Relaxed point defects in Al2SnO5 (Cmcm)

Each is one defect in a periodic cell, named by the atoms that it adds and removes. Nearby atoms may have rearranged, and its site needn't be the most stable one. Unless it was free, the lattice is the bulk crystal's, which may come from another functional.

One interstitial Fe atom (Al20FeO50Sn10, charge +2, atomic moments summing to 3.9 μB), loosely relaxed in r2SCAN:
81
Lattice="0 -9.5708 0 0 0 10.0575 -9.0923 -4.7854 0" pbc="T T T"
Al -0.026 -8.273 0.51
Al -7.299 -8.235 0.5
Al -3.616 -8.235 0.498
Al -5.457 -3.478 0.509
Al -1.797 -3.488 0.509
O -7.285 -12.527 0.652
O -9.085 -7.766 0.654
O -1.831 -7.766 0.655
O -3.63 -2.957 0.652
O -5.457 -7.866 0.779
O -5.457 -5.204 1.037
O -9.084 -5.201 1.09
O -1.83 -5.201 1.089
O -7.085 -9.969 1.188
O -3.828 -9.968 1.187
O -5.458 -12.35 2.509
Sn -7.298 -11.484 2.512
Fe -5.458 -9.282 2.509
O -0.034 -7.472 2.514
O -7.261 -7.41 2.506
O -3.652 -7.41 2.511
Sn -9.085 -6.557 2.511
Sn -1.83 -6.556 2.511
Sn -5.456 -6.459 2.514
O -1.788 -2.686 2.515
Sn -3.617 -1.915 2.511
O -7.09 -9.971 3.837
O -3.825 -9.971 3.836
O -9.081 -5.202 3.932
O -1.831 -5.202 3.933
O -5.458 -5.206 3.992
O -5.458 -7.878 4.229
O -7.283 -12.529 4.371
O -9.082 -7.766 4.37
O -1.832 -7.765 4.37
O -3.632 -2.958 4.371
Al -0.025 -8.273 4.511
Al -7.298 -8.239 4.525
Al -3.618 -8.238 4.523
Al -5.457 -3.478 4.518
Al -1.797 -3.487 4.511
Al -7.263 -10.883 5.555
Al -3.651 -10.883 5.554
Al -1.822 -6.079 5.567
Al 0.001 -1.293 5.567
O -9.091 -11.375 5.655
O -5.457 -11.381 5.682
O -7.237 -6.629 5.676
O -3.677 -6.629 5.676
Al -5.457 -6.033 5.651
O -1.823 -1.804 5.654
O -9.083 -13.935 6.135
O -7.297 -9.172 6.106
O -3.618 -9.171 6.104
O -1.832 -4.364 6.136
O -5.458 -4.332 6.156
Sn -9.089 -12.558 7.539
O -7.283 -11.663 7.54
Sn -7.282 -7.818 7.541
Sn -3.632 -7.818 7.54
O -9.086 -6.904 7.537
O -5.457 -6.918 7.543
O -1.828 -6.904 7.536
Sn -1.826 -2.986 7.539
Sn -5.457 -2.945 7.544
O -3.632 -2.092 7.539
O -9.085 -13.934 8.943
O -1.83 -4.363 8.943
O -5.458 -4.335 8.93
O -7.301 -9.171 8.977
O -3.614 -9.171 8.976
O -5.457 -11.38 9.399
O -7.244 -6.627 9.404
O -3.671 -6.627 9.403
O 0 -6.589 9.424
Al -5.457 -6.04 9.44
O -1.822 -1.804 9.424
Al -7.264 -10.881 9.528
Al -3.65 -10.882 9.528
Al -1.822 -6.077 9.512
Al -0.001 -1.291 9.513

One interstitial Fe atom (Al20FeO50Sn10, charge +4, atomic moments summing to 2 μB), loosely relaxed in r2SCAN:
81
Lattice="0 -9.5708 0 0 0 10.0575 -9.0923 -4.7854 0" pbc="T T T"
Fe -7.28 -4.793 0.016
O -7.281 -12.698 0.631
Al -3.658 -8.304 0.58
Al -0.147 -8.13 0.628
O -9.075 -7.714 0.642
O -5.486 -7.714 0.641
Al -1.81 -3.517 0.58
Al -5.323 -3.344 0.628
Al -7.281 -8.353 0.659
O -1.877 -7.814 0.652
O -3.593 -3.029 0.655
O -7.281 -10.102 1.072
O -3.696 -10.023 1.104
O -8.848 -5.168 1.07
O -5.715 -5.169 1.072
O -1.774 -5.237 1.105
O -5.469 -12.216 2.41
O 0 -7.431 2.409
Sn -3.623 -11.346 2.543
O -7.281 -7.511 2.491
O -3.665 -7.434 2.454
Sn -9.082 -6.599 2.549
Sn -5.48 -6.602 2.549
Sn -1.844 -6.56 2.546
O -1.803 -2.649 2.455
Sn -7.281 -11.347 2.589
O -7.281 -9.971 3.947
O -3.641 -9.98 3.94
O -5.45 -5.191 3.912
O -1.829 -5.196 3.943
O -0.021 -0.407 3.912
O -7.281 -12.549 4.356
O -5.462 -7.74 4.38
O -1.826 -7.749 4.351
O -3.644 -2.963 4.351
O -0.009 -2.954 4.381
Al -7.281 -8.274 4.516
Al -3.64 -8.286 4.534
Al -0.021 -8.282 4.538
Al -5.45 -3.495 4.536
Al -1.829 -3.502 4.534
Al -5.451 -6.089 5.544
Al -0.02 -1.305 5.545
Al -7.281 -10.881 5.56
Al -3.641 -10.874 5.557
Al -1.83 -6.09 5.563
O -5.466 -11.42 5.698
O -7.281 -6.611 5.717
O -3.649 -6.624 5.736
O -0.003 -6.635 5.698
O -1.824 -1.838 5.737
O -7.281 -9.186 6.129
O -3.646 -9.179 6.15
O -0.014 -9.181 6.17
O -5.456 -4.394 6.17
O -1.826 -4.393 6.151
Sn -9.085 -12.557 7.533
Sn -7.281 -7.81 7.487
Sn -3.625 -7.809 7.544
Sn -5.479 -2.985 7.534
Sn -1.847 -3.026 7.546
O -7.282 -11.644 7.591
O -1.803 -6.937 7.613
O -3.667 -2.152 7.623
O -9.09 -6.939 7.672
O -5.474 -6.94 7.673
O -8.84 -13.987 9.012
O -7.283 -9.051 9.009
O -3.703 -9.135 8.983
O -5.719 -4.417 9.013
O -1.763 -4.35 8.983
O -9.072 -11.442 9.44
O -5.491 -11.442 9.441
Al -7.281 -10.798 9.422
O -3.593 -6.549 9.413
O -1.874 -1.766 9.417
Al -3.66 -10.857 9.506
O -7.281 -6.46 9.46
Al -5.324 -6.241 9.454
Al -1.81 -6.071 9.508
Al -0.144 -1.455 9.455

One interstitial Fe atom (Al20FeO50Sn10, atomic moments summing to 2 μB), loosely relaxed in r2SCAN:
81
Lattice="0 -9.5708 0 0 0 10.0575 -9.0923 -4.7854 0" pbc="T T T"
Al -9.079 -13.032 0.508
Al -7.308 -8.296 0.533
Al -3.607 -8.296 0.531
Al -5.457 -3.597 0.52
Al -1.835 -3.462 0.507
O -7.259 -12.55 0.564
O -3.655 -2.979 0.563
O -5.457 -7.87 0.682
O -1.8 -7.727 0.674
O -0.023 -2.942 0.673
O -5.456 -5.331 1.008
O -7.433 -10.005 1.07
O -3.481 -10.005 1.069
O -9.071 -5.174 1.09
O -1.844 -5.174 1.09
Sn -7.093 -11.426 2.45
Sn -3.822 -11.424 2.449
O -5.456 -3.219 2.426
O -9.001 -12.195 2.53
O -7.316 -7.42 2.541
O -3.599 -7.42 2.544
Sn -5.457 -6.64 2.475
Sn -1.757 -6.541 2.505
O -1.914 -2.624 2.532
Sn -0.066 -1.756 2.505
Fe -5.459 -9.776 3.424
O -7.339 -9.905 3.921
O -3.579 -9.906 3.921
O -9.069 -5.16 3.913
O -1.844 -5.16 3.913
O -5.458 -5.344 3.956
O -7.201 -12.493 4.413
O -5.458 -7.895 4.364
O -1.762 -7.701 4.362
Al -5.457 -3.606 4.372
O -3.714 -2.921 4.413
O -0.06 -2.915 4.363
Al -9.034 -13.001 4.467
Al -7.377 -8.175 4.535
Al -3.538 -8.175 4.533
Al -1.88 -3.43 4.466
Al -1.794 -6.046 5.549
Al -0.028 -1.26 5.549
Al -7.281 -10.847 5.591
Al -3.635 -10.847 5.592
Al -5.458 -6.064 5.631
O -9.075 -11.348 5.663
O -7.268 -6.589 5.666
O -3.646 -6.588 5.665
O -1.839 -1.777 5.662
O -5.458 -11.178 5.813
O -9.069 -13.904 6.104
O -7.385 -9.118 6.13
O -3.531 -9.117 6.129
O -5.457 -4.317 6.094
O -1.846 -4.333 6.103
O -7.304 -11.68 7.542
Sn -7.302 -7.775 7.549
Sn -3.612 -7.774 7.548
Sn -0.016 -7.769 7.529
O -5.457 -6.895 7.521
O -1.817 -6.864 7.484
Sn -1.806 -2.984 7.528
Sn -5.457 -2.937 7.525
O -3.61 -2.109 7.541
O -0.005 -2.079 7.485
O -7.294 -9.152 8.942
O -3.62 -9.152 8.941
O -0.027 -9.15 8.936
O -5.457 -4.375 8.896
O -1.795 -4.364 8.935
O -5.457 -11.338 9.358
O -7.279 -6.616 9.377
O -3.635 -6.616 9.377
O -0.026 -6.602 9.374
Al -5.457 -6.107 9.437
O -1.796 -1.817 9.374
Al -7.288 -10.88 9.496
Al -3.626 -10.88 9.496
Al -1.816 -6.065 9.53
Al -0.006 -1.28 9.531

One interstitial Fe atom (Al20FeO50Sn10, charge -2, atomic moments summing to 3.7 μB), relaxed in r2SCAN:
81
Lattice="0 -9.5708 0 0 0 10.0575 -9.0923 -4.7854 0" pbc="T T T"
O -5.457 -7.883 0.407
Al -9.041 -13.016 0.501
O -7.224 -12.539 0.534
Al -7.349 -8.291 0.492
Al -3.566 -8.288 0.489
Al -1.876 -3.443 0.507
O -3.7 -2.973 0.547
O -1.755 -7.703 0.628
Al -5.463 -3.667 0.582
O -0.065 -2.92 0.612
O -7.513 -9.991 1.03
O -3.393 -9.983 1.027
O -5.448 -5.398 1.007
O -9.082 -5.158 1.088
O -1.825 -5.158 1.092
O -8.945 -12.175 2.536
Sn -7.022 -11.346 2.459
Sn -3.892 -11.339 2.457
O -7.418 -7.476 2.525
O -3.502 -7.469 2.531
Sn -5.459 -6.767 2.451
Sn -1.715 -6.537 2.508
O -5.496 -3.329 2.459
O -1.965 -2.607 2.533
Sn -0.108 -1.748 2.507
Fe -5.455 -9.486 3.165
O -9.079 -5.145 3.916
O -1.825 -5.146 3.916
O -7.397 -9.907 3.985
O -3.508 -9.899 3.986
O -5.45 -5.441 3.956
Al -5.461 -3.709 4.32
O -1.719 -7.682 4.4
O -0.099 -2.899 4.412
Al -8.994 -12.986 4.478
O -7.158 -12.489 4.458
Al -1.921 -3.414 4.476
O -3.762 -2.926 4.451
Al -7.417 -8.207 4.587
Al -3.494 -8.204 4.587
O -5.454 -7.948 4.668
Al -1.766 -6.048 5.547
Al -0.055 -1.266 5.545
Al -7.258 -10.831 5.601
Al -3.654 -10.828 5.596
Al -5.456 -6.154 5.611
O -9.054 -11.357 5.681
O -7.31 -6.586 5.689
O -3.6 -6.585 5.688
O -1.862 -1.788 5.677
O -5.455 -11.109 5.907
O -9.058 -13.913 6.109
O -5.462 -4.363 6.083
O -1.862 -4.34 6.109
O -7.497 -9.123 6.187
O -3.409 -9.121 6.187
Sn -0.012 -7.774 7.527
O -5.455 -6.897 7.521
O -1.789 -6.844 7.498
Sn -5.457 -2.962 7.516
Sn -1.811 -2.989 7.528
O -0.034 -2.06 7.498
O -7.304 -11.714 7.556
Sn -7.32 -7.745 7.552
Sn -3.592 -7.745 7.55
O -3.611 -2.143 7.556
O -7.374 -9.146 8.912
O -3.54 -9.144 8.91
O -0.024 -9.149 8.935
O -5.459 -4.388 8.917
O -1.813 -4.363 8.938
O -5.456 -11.259 9.289
O -7.316 -6.587 9.351
O -3.595 -6.592 9.355
O -0.004 -6.599 9.361
Al -5.456 -6.162 9.441
O -1.823 -1.815 9.363
Al -7.278 -10.873 9.473
Al -3.636 -10.87 9.475
Al -1.786 -6.063 9.532
Al -0.038 -1.281 9.53

One interstitial Fe atom (Al20FeO50Sn10, charge -1, atomic moments summing to 2.9 μB), loosely relaxed in r2SCAN:
81
Lattice="0 -9.5708 0 0 0 10.0575 -9.0923 -4.7854 0" pbc="T T T"
Al -9.062 -13.025 0.514
O -7.248 -12.553 0.544
Al -7.331 -8.3 0.525
Al -3.584 -8.301 0.523
Al -5.456 -3.614 0.547
Al -1.852 -3.455 0.512
O -3.664 -2.981 0.542
O -5.457 -7.88 0.651
O -1.783 -7.71 0.671
O -0.041 -2.924 0.671
O -7.546 -9.991 1.041
O -3.366 -9.991 1.043
O -5.458 -5.359 1.001
O -9.062 -5.17 1.095
O -1.852 -5.17 1.094
Sn -7.046 -11.378 2.44
Sn -3.868 -11.38 2.44
O -8.974 -12.189 2.531
O -7.328 -7.425 2.536
O -3.587 -7.425 2.538
Sn -5.458 -6.661 2.467
Sn -1.735 -6.541 2.509
O -5.453 -3.321 2.453
O -1.938 -2.619 2.534
Sn -0.085 -1.755 2.509
Fe -5.459 -9.663 3.192
O -9.06 -5.157 3.912
O -1.852 -5.157 3.912
O -7.407 -9.903 3.966
O -3.51 -9.904 3.965
O -5.458 -5.394 3.964
Al -5.457 -3.651 4.346
O -7.182 -12.497 4.442
O -5.458 -7.918 4.381
O -1.747 -7.69 4.366
O -3.732 -2.924 4.443
O -0.075 -2.904 4.367
Al -9.012 -12.994 4.466
Al -7.394 -8.204 4.55
Al -3.521 -8.204 4.548
Al -1.903 -3.423 4.467
Al -1.791 -6.046 5.546
Al -0.033 -1.26 5.546
Al -7.268 -10.837 5.574
Al -3.648 -10.836 5.575
Al -5.458 -6.082 5.635
O -9.074 -11.356 5.678
O -7.273 -6.598 5.669
O -3.642 -6.599 5.666
O -1.841 -1.785 5.679
O -5.458 -11.158 5.864
O -9.069 -13.906 6.105
O -5.457 -4.329 6.094
O -1.847 -4.336 6.106
O -7.412 -9.116 6.16
O -3.502 -9.116 6.159
Sn -0.019 -7.77 7.528
O -5.458 -6.89 7.522
O -1.819 -6.858 7.493
Sn -1.803 -2.984 7.528
Sn -5.459 -2.938 7.522
O -0.004 -2.071 7.492
O -7.308 -11.693 7.566
Sn -7.302 -7.765 7.553
Sn -3.613 -7.766 7.553
O -3.608 -2.123 7.565
O -7.296 -9.145 8.934
O -3.622 -9.146 8.933
O -0.036 -9.146 8.938
O -5.457 -4.373 8.904
O -1.787 -4.361 8.937
O -5.457 -11.311 9.35
O -7.286 -6.613 9.38
O -3.629 -6.614 9.38
O -0.029 -6.605 9.366
Al -5.457 -6.115 9.432
O -1.793 -1.819 9.364
Al -7.292 -10.877 9.495
Al -3.622 -10.878 9.496
Al -1.809 -6.061 9.532
Al -0.014 -1.275 9.533

One interstitial Fe atom (Al20FeO50Sn10, charge +1, atomic moments summing to 3 μB), loosely relaxed in r2SCAN:
81
Lattice="0 -9.5708 0 0 0 10.0575 -9.0923 -4.7854 0" pbc="T T T"
Al -0.011 -8.255 0.514
Al -7.305 -8.236 0.512
Al -3.611 -8.235 0.513
Al -5.457 -3.522 0.523
Al -1.812 -3.47 0.514
O -7.273 -12.528 0.637
O -3.642 -2.957 0.637
O -0.008 -2.957 0.649
O -5.458 -7.845 0.745
O -1.814 -7.742 0.651
O -5.457 -5.246 1.045
O -7.176 -9.961 1.141
O -3.74 -9.962 1.142
O -1.819 -5.184 1.091
O -0.002 -0.398 1.09
O -9.084 -12.229 2.513
Sn -7.231 -11.47 2.512
Sn -3.684 -11.473 2.512
Fe -5.456 -9.549 2.51
O -7.298 -7.398 2.513
O -3.617 -7.395 2.509
Sn -5.461 -6.535 2.512
Sn -1.795 -6.539 2.512
O -5.458 -2.974 2.512
O -1.827 -2.658 2.51
Sn -0.022 -1.753 2.512
O -7.175 -9.961 3.881
O -3.737 -9.962 3.881
O -1.82 -5.183 3.933
O -0.002 -0.398 3.932
O -5.456 -5.246 3.978
O -5.456 -7.845 4.276
O -7.272 -12.529 4.386
O -1.816 -7.743 4.372
O -3.641 -2.958 4.385
O -0.009 -2.958 4.374
Al -0.011 -8.254 4.508
Al -7.304 -8.235 4.51
Al -3.611 -8.236 4.512
Al -5.457 -3.521 4.5
Al -1.812 -3.47 4.51
Al -7.264 -10.868 5.557
Al -3.651 -10.869 5.557
Al -5.457 -6.07 5.619
Al -1.816 -6.069 5.564
Al -0.006 -1.283 5.563
O -9.088 -11.366 5.67
O -5.457 -11.373 5.687
O -7.258 -6.616 5.678
O -3.656 -6.616 5.678
O -1.827 -1.794 5.67
O -9.083 -13.925 6.135
O -7.304 -9.155 6.116
O -3.611 -9.155 6.117
O -5.458 -4.355 6.147
O -1.832 -4.354 6.136
Sn -9.088 -12.55 7.539
O -7.278 -11.67 7.54
Sn -7.283 -7.799 7.539
Sn -3.63 -7.8 7.54
O -5.456 -6.917 7.541
O -1.822 -6.891 7.54
Sn -5.457 -2.966 7.54
Sn -1.83 -2.977 7.54
O -3.639 -2.098 7.541
O -0.001 -2.106 7.539
O -9.083 -13.924 8.945
O -5.458 -4.355 8.934
O -1.832 -4.354 8.945
O -7.305 -9.155 8.963
O -3.61 -9.155 8.965
O -9.088 -11.366 9.41
O -5.458 -11.373 9.393
O -7.259 -6.616 9.401
O -3.656 -6.616 9.403
O -1.826 -1.795 9.411
Al -7.264 -10.868 9.523
Al -3.651 -10.869 9.523
Al -5.458 -6.071 9.462
Al -1.816 -6.069 9.517
Al -0.005 -1.283 9.517

One interstitial Fe atom (Al20FeO50Sn10, charge +3, atomic moments summing to 4.8 μB), loosely relaxed in r2SCAN:
81
Lattice="0 -9.5708 0 0 0 10.0575 -9.0923 -4.7854 0" pbc="T T T"
Al -0.041 -8.284 0.489
Al -7.302 -8.233 0.517
Al -3.613 -8.227 0.527
Al -5.459 -3.451 0.502
Al -1.78 -3.496 0.493
O -9.075 -7.763 0.623
O -1.835 -7.763 0.623
O -7.296 -12.53 0.658
O -3.621 -2.961 0.659
O -5.462 -7.974 0.964
O -5.462 -5.193 1.012
O -1.808 -5.202 1.079
O -0.007 -0.417 1.079
O -7.06 -9.979 1.224
O -3.861 -9.979 1.229
O -5.458 -12.256 2.512
Sn -7.349 -11.529 2.512
Fe -5.46 -9.344 2.507
O -0.071 -7.511 2.514
O -7.281 -7.371 2.521
O -3.631 -7.369 2.498
Sn -9.089 -6.533 2.512
Sn -1.821 -6.533 2.512
Sn -5.457 -6.415 2.511
O -1.747 -2.723 2.507
Sn -3.564 -1.961 2.513
O -7.057 -9.979 3.796
O -3.849 -9.982 3.801
O -1.811 -5.203 3.945
O -0.011 -0.417 3.944
O -5.457 -5.194 4.011
O -5.453 -7.978 4.053
O -7.296 -12.531 4.366
O -9.079 -7.763 4.402
O -1.84 -7.763 4.397
O -3.62 -2.965 4.363
Al -0.043 -8.283 4.532
Al -7.301 -8.23 4.498
Al -3.614 -8.235 4.504
Al -5.458 -3.452 4.522
Al -1.782 -3.499 4.534
Al -7.265 -10.886 5.563
Al -3.649 -10.885 5.561
O -7.188 -6.646 5.647
O -3.725 -6.647 5.648
Al -9.082 -6.091 5.571
Al -1.837 -6.091 5.573
O -5.456 -11.372 5.661
O 0 -6.589 5.668
Al -5.456 -5.968 5.706
O -1.825 -1.805 5.667
O -9.065 -13.945 6.146
O -7.259 -9.169 6.078
O -3.656 -9.17 6.085
O -1.856 -4.375 6.148
O -5.457 -4.285 6.167
O -7.286 -11.634 7.537
Sn -7.264 -7.838 7.537
Sn -3.65 -7.84 7.544
Sn -0.001 -7.771 7.539
O -9.061 -6.918 7.538
O -5.456 -6.881 7.541
O -1.856 -6.918 7.541
Sn -1.823 -2.985 7.541
Sn -5.457 -2.892 7.54
O -3.628 -2.063 7.543
O -9.061 -13.945 8.933
O -1.854 -4.373 8.935
O -5.458 -4.284 8.914
O -7.26 -9.17 8.995
O -3.654 -9.168 9.005
O -9.09 -11.373 9.409
O -5.458 -11.371 9.418
O -7.191 -6.646 9.431
O -3.725 -6.644 9.435
Al -5.458 -5.968 9.376
O -1.823 -1.804 9.416
Al -7.265 -10.886 9.515
Al -3.65 -10.885 9.519
Al -9.079 -6.09 9.509
Al -1.834 -6.09 9.509
